Relaxed point defects in Th2Se3Te3 (Pm)

Each is one defect in a periodic cell, named by the atoms that it adds and removes. Nearby atoms may have rearranged, and its site needn't be the most stable one. Unless it was free, the lattice is the bulk crystal's, which may come from another functional.

One interstitial Te atom (Se18Te19Th12, charge -1, atomic moments summing to 0.7 μB), loosely relaxed in r2SCAN+rVV10:
49
Lattice="4.4122 0 10.0979 11.6784 0 0.0043 0 12.9482 0" pbc="T T T"
Te 8.658 9.527 0.407
Te 4.969 4.3 1.506
Te 10.774 4.273 1.505
Te 4.946 12.912 1.481
Te 10.73 12.938 1.467
Te 11.04 8.543 1.588
Te 5.059 8.566 1.659
Se 8.159 0.099 1.895
Se 2.383 4.306 1.882
Se 8.202 4.313 1.926
Se 2.416 8.611 1.856
Se 2.359 12.947 1.876
Se 7.717 8.348 2.554
Th 9.416 10.714 3.401
Th 3.666 2.145 3.488
Th 9.469 2.147 3.539
Th 3.657 6.467 3.52
Th 3.632 10.752 3.48
Th 9.54 6.417 3.582
Se 12.409 2.213 4.4
Se 12.396 10.775 4.424
Se 6.568 2.145 4.516
Se 12.434 6.458 4.484
Se 6.529 10.848 4.509
Se 6.53 6.335 4.605
Se 3.68 0.015 5.499
Se 3.695 8.617 5.545
Se 9.498 12.904 5.498
Se 3.665 4.272 5.554
Se 9.513 4.266 5.614
Se 9.55 8.628 5.577
Th 12.392 0.052 6.382
Th 12.419 4.298 6.508
Th 6.606 8.628 6.505
Th 12.438 8.653 6.487
Th 6.562 4.266 6.591
Th 6.588 12.91 6.551
Te 14.059 10.944 8.038
Te 13.873 2.139 8.343
Te 13.937 6.431 8.292
Te 8.092 6.464 8.346
Te 8.1 10.741 8.345
Te 11.032 10.89 8.322
Te 8.043 2.115 8.416
Te 11.037 2.144 8.5
Te 5.239 10.753 8.501
Te 5.185 2.112 8.562
Te 5.255 6.49 8.575
Te 11.099 6.486 8.55

One interstitial Te atom (Se18Te19Th12, charge -3, atomic moments summing to 2 μB), loosely relaxed in r2SCAN+rVV10:
49
Lattice="4.4122 0 10.0979 11.6784 0 0.0043 0 12.9482 0" pbc="T T T"
Te 5.173 0.022 1.626
Te 5.163 4.339 1.632
Te 5.21 8.642 1.638
Te 10.968 0.001 1.669
Te 10.976 4.333 1.693
Se 2.331 0.022 1.877
Se 2.362 4.349 1.882
Te 11.087 8.649 1.914
Se 2.379 8.651 1.874
Se 8.093 12.94 1.92
Se 8.039 4.321 2.045
Se 8.123 8.634 2.014
Th 9.43 2.149 3.436
Th 3.642 2.168 3.427
Th 3.668 10.813 3.417
Th 3.664 6.508 3.451
Th 9.449 6.491 3.527
Th 9.441 10.804 3.491
Se 12.384 2.171 4.42
Se 12.424 10.868 4.45
Se 6.53 2.159 4.527
Se 12.443 6.468 4.502
Se 6.555 6.504 4.573
Se 6.562 10.782 4.565
Se 3.647 0.013 5.517
Se 3.649 4.333 5.531
Se 3.66 8.675 5.495
Se 9.455 0.032 5.557
Se 9.477 4.29 5.553
Se 9.439 8.647 5.623
Th 12.355 0.047 6.405
Th 12.389 4.292 6.433
Th 12.383 8.705 6.398
Th 6.542 0.013 6.52
Th 6.553 4.317 6.531
Th 6.539 8.633 6.585
Te 13.924 2.095 8.199
Te 8.072 2.157 8.344
Te 10.96 6.438 8.261
Te 10.933 10.843 8.341
Te 5.085 6.441 8.425
Te 5.069 10.819 8.413
Te 5.239 2.162 8.617
Te 11.112 2.176 8.583
Te 7.891 6.403 8.553
Te 7.896 10.886 8.585
Te 13.707 11.309 8.696
Te 14.043 8.401 8.898
Te 13.514 5.61 9.114

One interstitial Se atom (Se19Te18Th12, charge +2), loosely relaxed in r2SCAN+rVV10:
49
Lattice="4.4122 0 10.0979 11.6784 0 0.0043 0 12.9482 0" pbc="T T T"
Te 10.72 0.003 1.542
Te 10.716 4.312 1.539
Te 4.97 0.029 1.562
Te 4.964 4.279 1.555
Te 4.977 8.626 1.565
Te 10.659 8.63 1.575
Se 2.384 0.01 1.906
Se 2.379 4.313 1.909
Se 2.382 8.634 1.923
Se 8.141 4.328 1.963
Se 8.143 12.939 1.96
Se 8.117 8.632 2.196
Th 3.643 2.16 3.539
Th 9.422 2.159 3.537
Th 3.668 6.456 3.515
Th 3.671 10.809 3.513
Th 9.448 6.437 3.602
Th 9.45 10.829 3.601
Se 12.386 2.159 4.388
Se 12.407 6.37 4.397
Se 12.41 10.889 4.394
Se 6.54 2.158 4.543
Se 6.552 6.475 4.579
Se 6.554 10.792 4.58
Se 9.5 0.04 5.625
Se 3.659 4.323 5.586
Se 9.498 4.278 5.625
Se 3.683 8.634 5.588
Se 3.658 12.942 5.586
Se 9.554 8.634 5.654
Th 12.466 8.63 6.202
Th 12.406 0.067 6.41
Th 12.405 4.248 6.418
Th 6.553 0.021 6.59
Th 6.551 4.298 6.588
Th 6.571 8.633 6.593
Te 13.895 2.144 8.339
Te 13.9 6.315 8.35
Te 13.904 10.946 8.345
Te 8.052 2.16 8.415
Te 8.076 6.481 8.387
Te 8.076 10.779 8.393
Te 5.224 2.161 8.649
Te 11.086 2.163 8.606
Te 5.24 6.465 8.711
Te 5.238 10.805 8.714
Te 11.017 6.136 8.8
Te 11.014 11.141 8.795
Se 12.226 8.642 9.026

One interstitial Se atom (Se19Te18Th12, charge +4), loosely relaxed in r2SCAN+rVV10:
49
Lattice="4.4122 0 10.0979 11.6784 0 0.0043 0 12.9482 0" pbc="T T T"
Te 10.738 4.333 1.568
Te 10.69 8.63 1.586
Te 4.961 12.928 1.639
Te 10.745 12.926 1.572
Te 4.957 4.327 1.651
Se 2.499 8.634 1.928
Se 8.169 0.01 1.998
Se 8.164 4.327 2.006
Se 2.36 4.359 1.982
Se 4.892 8.633 1.976
Se 8.144 8.637 2.027
Se 2.367 12.914 1.983
Th 3.595 2.163 3.571
Th 9.458 2.164 3.583
Th 9.443 6.462 3.601
Th 9.445 10.807 3.599
Th 3.628 6.464 3.658
Th 3.629 10.802 3.661
Se 12.374 2.147 4.478
Se 6.531 2.159 4.489
Se 6.542 6.541 4.644
Se 12.375 6.491 4.553
Se 6.54 10.74 4.64
Se 12.373 10.754 4.561
Se 3.631 0.025 5.648
Se 3.638 4.293 5.649
Se 9.488 4.328 5.666
Se 9.499 8.635 5.735
Se 9.485 12.939 5.666
Se 3.645 8.634 5.753
Th 12.391 0.048 6.508
Th 6.507 0.071 6.529
Th 12.402 4.244 6.505
Th 6.517 4.263 6.518
Th 12.39 8.61 6.515
Th 6.549 8.646 6.68
Te 13.864 2.131 8.414
Te 13.852 6.46 8.411
Te 13.828 10.748 8.41
Te 8.019 2.159 8.46
Te 5.189 2.19 8.635
Te 8.014 6.148 8.639
Te 11.038 2.166 8.654
Te 5.239 6.503 8.714
Te 5.233 10.825 8.706
Te 8.009 11.136 8.655
Te 11.171 6.053 8.983
Te 9.669 8.645 8.995
Te 11.172 11.23 9.058

One interstitial Se atom (Se19Te18Th12, charge -2), relaxed in r2SCAN+rVV10:
49
Lattice="4.4122 0 10.0979 11.6784 0 0.0043 0 12.9482 0" pbc="T T T"
Se 1.184 10.788 1.367
Te 10.873 8.915 1.522
Te 10.884 12.656 1.517
Te 4.994 4.318 1.574
Te 10.874 4.312 1.568
Te 5.175 0.102 1.684
Te 5.17 8.532 1.681
Se 2.571 0.442 1.786
Se 2.567 8.196 1.786
Se 8.11 0.207 2.034
Se 2.436 4.32 2.046
Se 8.292 4.32 1.964
Se 8.11 8.432 2.033
Th 3.419 10.792 3.217
Th 9.324 10.792 3.454
Th 9.554 2.127 3.574
Th 9.557 6.508 3.57
Th 3.762 2.187 3.67
Th 3.761 6.447 3.672
Se 6.51 10.79 4.481
Se 6.648 2.248 4.589
Se 12.455 2.177 4.563
Se 6.646 6.387 4.584
Se 12.456 6.454 4.562
Se 12.328 10.788 4.622
Se 3.638 8.736 5.503
Se 3.637 12.847 5.503
Se 9.57 4.32 5.625
Se 9.508 8.652 5.596
Se 9.508 12.928 5.597
Se 3.727 4.317 5.741
Th 6.584 8.647 6.468
Th 6.583 12.933 6.468
Th 12.458 4.316 6.604
Th 12.411 8.648 6.553
Th 12.41 12.932 6.552
Th 6.641 4.318 6.665
Te 5.04 10.793 8.148
Te 8.099 2.081 8.415
Te 13.933 2.109 8.425
Te 8.101 6.548 8.413
Te 13.937 6.515 8.424
Te 10.893 10.795 8.422
Te 7.854 10.789 8.549
Te 5.263 2.111 8.614
Te 11.101 2.166 8.628
Te 5.264 6.533 8.617
Te 11.103 6.48 8.628
Te 13.724 10.788 8.589

One interstitial Se atom (Se19Te18Th12, charge -4), loosely relaxed in r2SCAN+rVV10:
49
Lattice="4.4122 0 10.0979 11.6784 0 0.0043 0 12.9482 0" pbc="T T T"
Te 9.24 7.815 0.601
Te 5.201 4.3 1.639
Te 10.937 4.294 1.644
Te 5.046 8.641 1.615
Te 5.291 0.018 1.724
Te 11.068 0.028 1.716
Se 2.341 0.051 1.911
Se 2.397 4.259 1.889
Se 2.427 8.633 1.883
Se 8.193 0.021 1.999
Se 8.159 4.239 1.967
Se 7.915 8.976 2.448
Se 11.39 8.75 3.116
Th 3.703 2.123 3.491
Th 9.522 2.152 3.536
Th 3.676 6.431 3.47
Th 9.492 6.584 3.46
Th 3.7 10.876 3.468
Th 9.616 10.927 3.677
Se 12.495 6.151 4.482
Se 6.615 2.138 4.616
Se 12.457 2.095 4.578
Se 6.553 6.456 4.593
Se 12.559 11.196 4.61
Se 6.563 10.886 4.677
Se 3.693 8.657 5.456
Se 3.739 0.048 5.646
Se 3.735 4.254 5.561
Se 9.505 4.319 5.586
Se 9.545 0.091 5.753
Se 9.378 8.659 5.753
Th 12.336 8.646 6.073
Th 12.408 4.198 6.544
Th 6.614 4.305 6.57
Th 6.563 8.654 6.582
Th 6.607 0.032 6.668
Th 12.481 0.063 6.738
Te 13.965 6.477 7.931
Te 13.916 10.637 8.221
Te 11.13 6.522 8.325
Te 8.078 6.477 8.392
Te 8.102 2.204 8.496
Te 8.064 10.777 8.47
Te 13.947 2.216 8.55
Te 5.223 6.471 8.614
Te 11.121 10.711 8.566
Te 5.254 2.189 8.662
Te 11.081 2.188 8.72
Te 5.215 10.789 8.684

One interstitial Se atom (Se19Te18Th12, charge +1, atomic moments summing to 0.6 μB), loosely relaxed in r2SCAN+rVV10:
49
Lattice="4.4122 0 10.0979 11.6784 0 0.0043 0 12.9482 0" pbc="T T T"
Te 10.759 4.332 1.536
Te 10.713 8.633 1.541
Te 10.759 12.933 1.533
Te 4.97 0 1.573
Te 4.962 4.308 1.584
Te 4.895 8.633 1.609
Se 2.378 4.335 1.928
Se 2.385 12.936 1.917
Se 8.183 4.34 1.955
Se 2.326 8.64 2
Se 8.183 12.931 1.951
Se 8.164 8.641 2.099
Th 3.662 2.155 3.523
Th 9.465 2.159 3.519
Th 3.653 6.468 3.574
Th 9.483 6.468 3.59
Th 3.658 10.806 3.571
Th 9.486 10.806 3.593
Se 12.422 2.153 4.389
Se 6.578 2.159 4.508
Se 12.412 6.434 4.467
Se 12.417 10.842 4.466
Se 6.575 6.495 4.557
Se 6.578 10.777 4.56
Se 3.7 0.023 5.583
Se 9.531 0.04 5.597
Se 3.701 4.296 5.578
Se 9.53 4.284 5.592
Se 3.7 8.636 5.625
Se 9.557 8.635 5.649
Th 12.463 0.057 6.425
Th 12.464 4.259 6.413
Th 12.469 8.642 6.417
Th 6.593 0.016 6.56
Th 6.592 4.305 6.553
Th 6.593 8.634 6.603
Te 13.941 2.149 8.331
Te 13.87 6.346 8.349
Te 8.093 2.159 8.392
Te 8.07 6.452 8.41
Te 8.072 10.808 8.412
Te 13.874 10.893 8.355
Te 5.265 2.173 8.62
Te 11.126 2.177 8.568
Te 5.211 6.426 8.621
Te 5.214 10.848 8.625
Te 11.018 11.27 8.724
Te 11.007 5.96 8.762
Se 11.433 8.59 9.069

One interstitial Se atom (Se19Te18Th12, charge +3, atomic moments summing to 0.7 μB), loosely relaxed in r2SCAN+rVV10:
49
Lattice="4.4122 0 10.0979 11.6784 0 0.0043 0 12.9482 0" pbc="T T T"
Te 10.735 4.318 1.565
Te 10.726 8.628 1.596
Te 10.74 12.936 1.569
Te 4.933 4.338 1.684
Te 4.941 12.918 1.676
Se 2.504 8.633 1.917
Se 8.166 8.635 1.944
Se 8.162 0.032 1.997
Se 8.159 4.301 2
Se 2.342 4.364 2.003
Se 2.351 12.908 2.002
Se 4.892 8.63 2.107
Th 3.591 2.163 3.585
Th 9.456 2.164 3.597
Th 9.424 6.466 3.573
Th 9.427 10.799 3.572
Th 3.606 6.486 3.688
Th 3.606 10.777 3.689
Se 6.531 2.16 4.506
Se 12.372 2.15 4.491
Se 6.53 6.532 4.64
Se 12.347 6.479 4.559
Se 6.531 10.743 4.638
Se 12.347 10.764 4.568
Se 9.486 4.328 5.648
Se 9.458 8.634 5.613
Se 9.482 12.937 5.645
Se 3.627 0.026 5.663
Se 3.635 4.289 5.666
Se 3.617 8.634 5.788
Th 12.385 0.044 6.516
Th 6.515 0.056 6.541
Th 6.523 4.274 6.536
Th 12.397 4.255 6.514
Th 12.319 8.61 6.516
Th 6.56 8.64 6.683
Te 13.854 2.133 8.421
Te 13.857 6.475 8.374
Te 13.824 10.738 8.379
Te 8.015 2.16 8.467
Te 5.183 2.182 8.631
Te 11.018 2.171 8.639
Te 8.05 6.208 8.571
Te 8.036 11.088 8.596
Te 5.26 6.492 8.718
Te 5.25 10.817 8.708
Te 9.885 8.66 8.913
Te 11.204 6.012 9.041
Te 11.199 11.292 9.11

One interstitial Se atom (Se19Te18Th12, charge -1, atomic moments summing to 0.7 μB), loosely relaxed in r2SCAN+rVV10:
49
Lattice="4.4122 0 10.0979 11.6784 0 0.0043 0 12.9482 0" pbc="T T T"
Se 1.375 10.808 1.388
Te 5.088 0.033 1.616
Te 4.986 4.313 1.567
Te 10.869 4.311 1.556
Te 5.078 8.597 1.611
Te 10.851 8.838 1.579
Te 10.848 12.733 1.577
Se 2.521 0.453 1.747
Se 2.508 8.193 1.764
Se 8.287 4.319 1.95
Se 8.177 0.133 1.981
Se 2.427 4.317 2.037
Se 8.182 8.512 1.975
Th 3.443 10.791 3.331
Th 9.559 2.147 3.566
Th 9.561 6.487 3.562
Th 9.366 10.793 3.566
Th 3.746 2.194 3.664
Th 3.746 6.439 3.662
Se 6.645 6.417 4.547
Se 6.526 10.79 4.479
Se 6.646 2.218 4.551
Se 12.457 2.168 4.558
Se 12.457 6.46 4.557
Se 12.328 10.789 4.646
Se 3.639 8.702 5.525
Se 3.638 12.878 5.524
Se 9.509 0.016 5.615
Se 9.565 4.319 5.614
Se 9.508 8.616 5.612
Se 3.725 4.317 5.72
Th 6.579 8.642 6.486
Th 6.58 12.939 6.486
Th 6.639 4.318 6.623
Th 12.451 4.314 6.596
Th 12.41 8.637 6.58
Th 12.411 12.941 6.582
Te 5.044 10.794 8.174
Te 8.095 2.109 8.403
Te 13.932 2.133 8.429
Te 8.093 6.52 8.405
Te 13.931 6.49 8.429
Te 10.901 10.793 8.436
Te 7.873 10.79 8.525
Te 5.259 2.134 8.597
Te 11.096 2.177 8.633
Te 5.256 6.509 8.597
Te 11.093 6.465 8.628
Te 13.739 10.785 8.609

One interstitial Se atom (Se19Te18Th12, charge -3, atomic moments summing to 0.7 μB), relaxed in r2SCAN+rVV10:
49
Lattice="4.4122 0 10.0979 11.6784 0 0.0043 0 12.9482 0" pbc="T T T"
Te 9.186 7.81 0.628
Te 5.06 4.314 1.541
Te 10.769 4.323 1.551
Te 5.053 8.643 1.628
Te 5.278 0.014 1.688
Te 11.043 0.003 1.714
Se 2.385 0.039 1.903
Se 2.458 4.277 1.886
Se 2.436 8.627 1.884
Se 8.23 0.013 2.007
Se 8.199 4.239 1.983
Se 7.893 8.997 2.467
Se 11.394 8.748 3.115
Th 3.72 2.098 3.519
Th 3.687 6.469 3.507
Th 9.48 6.627 3.487
Th 3.71 10.865 3.471
Th 9.533 2.136 3.572
Th 9.621 10.905 3.693
Se 12.495 6.145 4.439
Se 12.468 2.094 4.549
Se 6.621 2.133 4.59
Se 6.556 6.465 4.586
Se 12.568 11.187 4.595
Se 6.569 10.881 4.673
Se 3.704 8.676 5.48
Se 3.751 4.246 5.555
Se 9.517 4.325 5.576
Se 3.746 0.044 5.652
Se 9.556 0.083 5.749
Se 9.389 8.665 5.775
Th 12.343 8.638 6.078
Th 12.411 4.217 6.525
Th 6.622 4.309 6.557
Th 6.571 8.661 6.597
Th 6.61 0.023 6.67
Th 12.485 0.037 6.739
Te 13.966 6.478 7.952
Te 13.918 10.612 8.246
Te 11.129 6.523 8.347
Te 8.075 6.475 8.398
Te 8.106 2.208 8.493
Te 13.953 2.221 8.528
Te 8.065 10.78 8.486
Te 5.216 6.466 8.609
Te 11.125 10.692 8.573
Te 5.268 2.204 8.683
Te 11.099 2.2 8.739
Te 5.218 10.789 8.687

Th in place of one Te atom (Se18Te17Th13, charge +2), loosely relaxed in r2SCAN+rVV10:
48
Lattice="4.4122 0 10.0979 11.6784 0 0.0043 0 12.9482 0" pbc="T T T"
Th 5.373 12.947 0.253
Te 10.741 4.303 1.506
Te 10.743 8.64 1.507
Te 4.989 4.161 1.553
Te 4.989 8.79 1.557
Te 10.935 0 1.694
Se 3.067 0.002 1.886
Se 2.398 4.276 1.927
Se 8.162 4.349 1.901
Se 8.165 8.601 1.897
Se 2.398 8.675 1.929
Se 7.435 0.004 2.019
Th 9.405 2.06 3.368
Th 9.405 10.89 3.364
Th 3.68 6.472 3.482
Th 9.475 6.474 3.546
Th 3.618 2.233 3.719
Th 3.615 10.717 3.719
Se 12.412 2.173 4.488
Se 6.572 6.47 4.525
Se 12.434 6.47 4.454
Se 12.413 10.774 4.487
Se 6.518 2.19 4.602
Se 6.517 10.762 4.597
Se 9.523 4.246 5.534
Se 9.521 8.704 5.53
Se 9.472 12.946 5.548
Se 3.671 0.001 5.647
Se 3.694 4.426 5.635
Se 3.693 8.521 5.632
Th 12.423 12.945 6.44
Th 12.432 4.352 6.49
Th 12.431 8.59 6.486
Th 6.562 0 6.554
Th 6.614 4.35 6.581
Th 6.609 8.598 6.57
Te 13.938 2.085 8.337
Te 13.926 10.845 8.345
Te 8.102 2.122 8.448
Te 8.092 6.474 8.435
Te 13.915 6.469 8.367
Te 8.09 10.818 8.457
Te 11.135 2.277 8.618
Te 5.248 6.482 8.612
Te 11.087 6.482 8.568
Te 11.117 10.681 8.596
Te 5.24 10.787 8.65
Te 5.252 2.171 8.664

Th in place of one Te atom (Se18Te17Th13, charge +4), loosely relaxed in r2SCAN+rVV10:
48
Lattice="4.4122 0 10.0979 11.6784 0 0.0043 0 12.9482 0" pbc="T T T"
Th 5.398 -0.001 0.139
Te 10.427 -0.001 1.398
Te 10.74 4.281 1.525
Te 10.743 8.662 1.525
Te 4.986 4.145 1.553
Te 4.989 8.804 1.557
Se 3.231 0.001 1.87
Se 2.397 4.269 1.913
Se 8.159 4.333 1.92
Se 8.162 8.622 1.92
Se 2.398 8.681 1.914
Se 7.899 0.002 1.956
Th 9.406 2.197 3.545
Th 3.682 6.473 3.454
Th 9.469 6.475 3.52
Th 9.408 10.753 3.546
Th 3.602 2.277 3.738
Th 3.601 10.672 3.738
Se 12.376 2.154 4.442
Se 12.43 6.472 4.431
Se 12.376 10.793 4.442
Se 6.571 6.471 4.538
Se 6.511 2.165 4.571
Se 6.511 10.783 4.569
Se 3.661 0.001 5.627
Se 9.483 0.001 5.577
Se 9.513 4.315 5.602
Se 3.69 4.448 5.64
Se 3.691 8.5 5.639
Se 9.511 8.634 5.601
Th 12.417 12.946 6.43
Th 12.437 4.38 6.477
Th 12.437 8.565 6.477
Th 6.545 0 6.571
Th 6.594 4.363 6.596
Th 6.592 8.584 6.591
Te 13.951 2.097 8.276
Te 13.941 10.84 8.285
Te 13.905 6.47 8.383
Te 8.114 2.112 8.472
Te 8.074 6.471 8.465
Te 8.104 10.831 8.48
Te 11.161 2.325 8.646
Te 5.235 6.481 8.621
Te 11.082 6.48 8.557
Te 11.147 10.629 8.633
Te 5.249 2.171 8.683
Te 5.241 10.784 8.672

Th in place of one Te atom (Se18Te17Th13, charge -2), loosely relaxed in r2SCAN+rVV10:
48
Lattice="4.4122 0 10.0979 11.6784 0 0.0043 0 12.9482 0" pbc="T T T"
Th 6.635 2.163 0.293
Te 4.906 8.628 1.544
Te 10.738 8.63 1.46
Te 11.076 0.006 1.711
Te 11.083 4.309 1.717
Te 5.053 4.353 1.688
Te 5.052 12.915 1.686
Se 8.204 0.124 1.789
Se 8.204 4.195 1.795
Se 8.138 8.631 1.833
Se 2.325 8.633 1.923
Se 2.09 4.362 1.97
Se 2.09 12.905 1.974
Th 3.492 2.159 3.409
Th 9.423 6.438 3.414
Th 9.422 10.825 3.41
Th 9.527 2.159 3.477
Th 3.58 6.411 3.516
Th 3.583 10.855 3.513
Se 12.346 2.157 4.539
Se 6.545 6.406 4.549
Se 12.352 6.569 4.505
Se 12.353 10.695 4.503
Se 6.548 10.856 4.547
Se 6.593 2.159 4.56
Se 9.537 4.407 5.476
Se 3.641 8.635 5.544
Se 9.489 8.633 5.476
Se 9.534 12.857 5.469
Se 3.627 0.047 5.566
Se 3.628 4.269 5.566
Th 12.407 4.351 6.435
Th 12.402 12.913 6.437
Th 6.567 8.631 6.475
Th 12.384 8.633 6.566
Th 6.685 0.117 6.674
Th 6.689 4.198 6.679
Te 8.906 2.151 8.205
Te 13.907 10.814 8.35
Te 13.449 2.157 8.417
Te 8.073 6.523 8.39
Te 13.906 6.453 8.35
Te 8.077 10.746 8.382
Te 5.323 2.16 8.489
Te 5.241 6.445 8.571
Te 11.065 6.359 8.611
Te 5.245 10.821 8.574
Te 11.067 10.901 8.616

Th in place of one Te atom (Se18Te17Th13, charge -4, atomic moments summing to 1.3 μB), relaxed in r2SCAN+rVV10:
48
Lattice="4.4122 0 10.0979 11.6784 0 0.0043 0 12.9482 0" pbc="T T T"
Th 5.345 12.946 0.105
Te 5.263 4.189 1.717
Te 10.997 4.314 1.705
Te 10.994 8.634 1.703
Te 5.263 8.759 1.718
Te 10.972 12.946 1.688
Se 8.107 8.624 1.849
Se 3.122 0.004 1.892
Se 7.424 0.013 1.948
Se 8.1 4.325 1.856
Se 2.266 4.272 1.994
Se 2.254 8.671 2.001
Th 9.397 2.103 3.303
Th 3.654 6.474 3.33
Th 9.394 10.846 3.304
Th 9.46 6.474 3.443
Th 3.614 10.637 3.642
Th 3.624 2.309 3.651
Se 12.416 2.15 4.535
Se 12.414 10.795 4.538
Se 6.534 2.19 4.623
Se 6.58 6.473 4.598
Se 12.402 6.47 4.564
Se 6.53 10.761 4.614
Se 9.464 0 5.481
Se 9.501 4.253 5.521
Se 9.499 8.696 5.518
Se 3.693 4.47 5.601
Se 3.688 8.484 5.601
Se 3.695 12.944 5.564
Th 12.43 4.319 6.528
Th 12.43 8.622 6.527
Th 12.486 12.946 6.529
Th 6.577 0.001 6.606
Th 6.626 4.323 6.615
Th 6.617 8.628 6.603
Te 13.949 2.165 8.334
Te 11.031 10.742 8.445
Te 13.938 10.781 8.354
Te 5.146 2.162 8.481
Te 11.042 2.197 8.45
Te 5.168 6.473 8.54
Te 11.003 6.469 8.496
Te 13.858 6.477 8.484
Te 5.135 10.788 8.47
Te 8.05 10.817 8.543
Te 8.057 2.132 8.55
Te 8.038 6.486 8.557

Th in place of one Te atom (Se18Te17Th13, charge +3, atomic moments summing to 0.6 μB), loosely relaxed in r2SCAN+rVV10:
48
Lattice="4.4122 0 10.0979 11.6784 0 0.0043 0 12.9482 0" pbc="T T T"
Th 5.445 -0.001 0.242
Te 10.727 4.292 1.518
Te 10.732 8.65 1.519
Te 10.736 0 1.565
Te 4.985 4.148 1.552
Te 4.987 8.799 1.557
Se 3.151 0.001 1.869
Se 7.726 0.003 1.926
Se 2.395 4.276 1.917
Se 8.149 4.347 1.916
Se 8.153 8.605 1.914
Se 2.396 8.675 1.919
Th 9.385 2.135 3.47
Th 3.68 6.472 3.468
Th 9.467 6.474 3.537
Th 9.387 10.814 3.468
Th 3.597 2.254 3.726
Th 3.597 10.695 3.727
Se 12.429 6.471 4.443
Se 12.379 2.157 4.458
Se 6.567 6.471 4.538
Se 12.379 10.79 4.457
Se 6.505 2.173 4.58
Se 6.506 10.776 4.577
Se 3.662 0.001 5.635
Se 9.475 -0.001 5.567
Se 9.517 4.279 5.572
Se 3.69 4.434 5.635
Se 3.691 8.512 5.632
Se 9.515 8.67 5.57
Th 12.421 12.947 6.443
Th 12.435 4.364 6.48
Th 12.435 8.58 6.478
Th 6.556 0 6.567
Th 6.605 4.352 6.591
Th 6.604 8.595 6.585
Te 13.941 2.095 8.316
Te 13.935 10.839 8.318
Te 8.085 6.471 8.445
Te 13.912 6.469 8.367
Te 8.108 2.106 8.467
Te 8.103 10.834 8.473
Te 11.138 2.302 8.616
Te 5.243 6.483 8.616
Te 11.088 6.483 8.56
Te 11.13 10.658 8.601
Te 5.251 2.176 8.667
Te 5.246 10.783 8.658

Th in place of one Te atom (Se18Te17Th13, charge +1, atomic moments summing to 0.6 μB), relaxed in r2SCAN+rVV10:
48
Lattice="4.4122 0 10.0979 11.6784 0 0.0043 0 12.9482 0" pbc="T T T"
Th 5.367 12.946 0.2
Te 10.744 4.305 1.51
Te 10.747 8.638 1.513
Te 4.993 4.176 1.559
Te 4.993 8.771 1.562
Te 10.953 -0.001 1.697
Se 3.085 0.002 1.896
Se 2.4 4.277 1.934
Se 8.164 4.355 1.906
Se 8.167 8.594 1.902
Se 2.4 8.673 1.936
Se 7.432 0.007 2.007
Th 9.401 2.048 3.36
Th 9.401 10.901 3.357
Th 3.682 6.472 3.495
Th 9.479 6.474 3.562
Th 3.626 2.227 3.719
Th 3.624 10.722 3.718
Se 12.422 2.174 4.492
Se 6.577 6.471 4.547
Se 12.436 6.47 4.472
Se 12.423 10.773 4.493
Se 6.527 2.197 4.598
Se 6.526 10.754 4.591
Se 9.524 4.238 5.533
Se 9.522 8.711 5.529
Se 9.479 12.947 5.537
Se 3.685 0 5.634
Se 3.698 4.425 5.634
Se 3.698 8.523 5.632
Th 12.435 4.337 6.508
Th 12.435 8.607 6.505
Th 12.442 12.946 6.472
Th 6.575 0.001 6.571
Th 6.62 4.331 6.601
Th 6.615 8.618 6.589
Te 13.941 2.112 8.337
Te 8.096 6.476 8.441
Te 13.918 6.47 8.375
Te 13.925 10.827 8.352
Te 8.09 2.123 8.494
Te 11.072 10.708 8.533
Te 8.076 10.818 8.504
Te 5.209 2.148 8.591
Te 11.092 2.24 8.556
Te 5.247 6.482 8.617
Te 11.086 6.48 8.574
Te 5.195 10.809 8.575

Th in place of one Te atom (Se18Te17Th13, charge -1, atomic moments summing to 0.7 μB), loosely relaxed in r2SCAN+rVV10:
48
Lattice="4.4122 0 10.0979 11.6784 0 0.0043 0 12.9482 0" pbc="T T T"
Th 6.642 2.154 0.226
Te 10.736 8.628 1.45
Te 4.898 8.628 1.552
Te 11.052 0.022 1.681
Te 11.049 4.293 1.674
Te 5.045 4.364 1.658
Te 5.043 12.901 1.661
Se 8.18 0.12 1.775
Se 8.182 4.199 1.777
Se 8.139 8.632 1.831
Se 2.321 8.636 1.932
Se 2.143 4.324 1.977
Se 2.139 12.943 1.976
Th 9.427 6.458 3.42
Th 9.426 10.809 3.411
Th 3.523 2.155 3.489
Th 9.515 2.156 3.504
Th 3.578 6.435 3.539
Th 3.582 10.835 3.537
Se 12.348 2.157 4.54
Se 6.542 6.412 4.538
Se 12.352 6.557 4.498
Se 12.353 10.709 4.499
Se 6.543 10.852 4.539
Se 6.585 2.158 4.553
Se 9.53 4.415 5.467
Se 9.491 8.634 5.478
Se 9.527 12.847 5.462
Se 3.632 0.03 5.588
Se 3.633 4.286 5.584
Se 3.638 8.635 5.56
Th 12.399 4.35 6.449
Th 6.566 8.632 6.485
Th 12.394 12.916 6.453
Th 12.38 8.635 6.566
Th 6.676 0.106 6.674
Th 6.679 4.209 6.675
Te 8.924 2.147 8.179
Te 13.484 2.16 8.42
Te 8.071 6.519 8.39
Te 13.902 6.455 8.351
Te 8.075 10.748 8.385
Te 13.902 10.812 8.353
Te 5.353 2.162 8.505
Te 5.239 6.45 8.572
Te 11.063 6.366 8.614
Te 5.242 10.818 8.577
Te 11.062 10.898 8.621
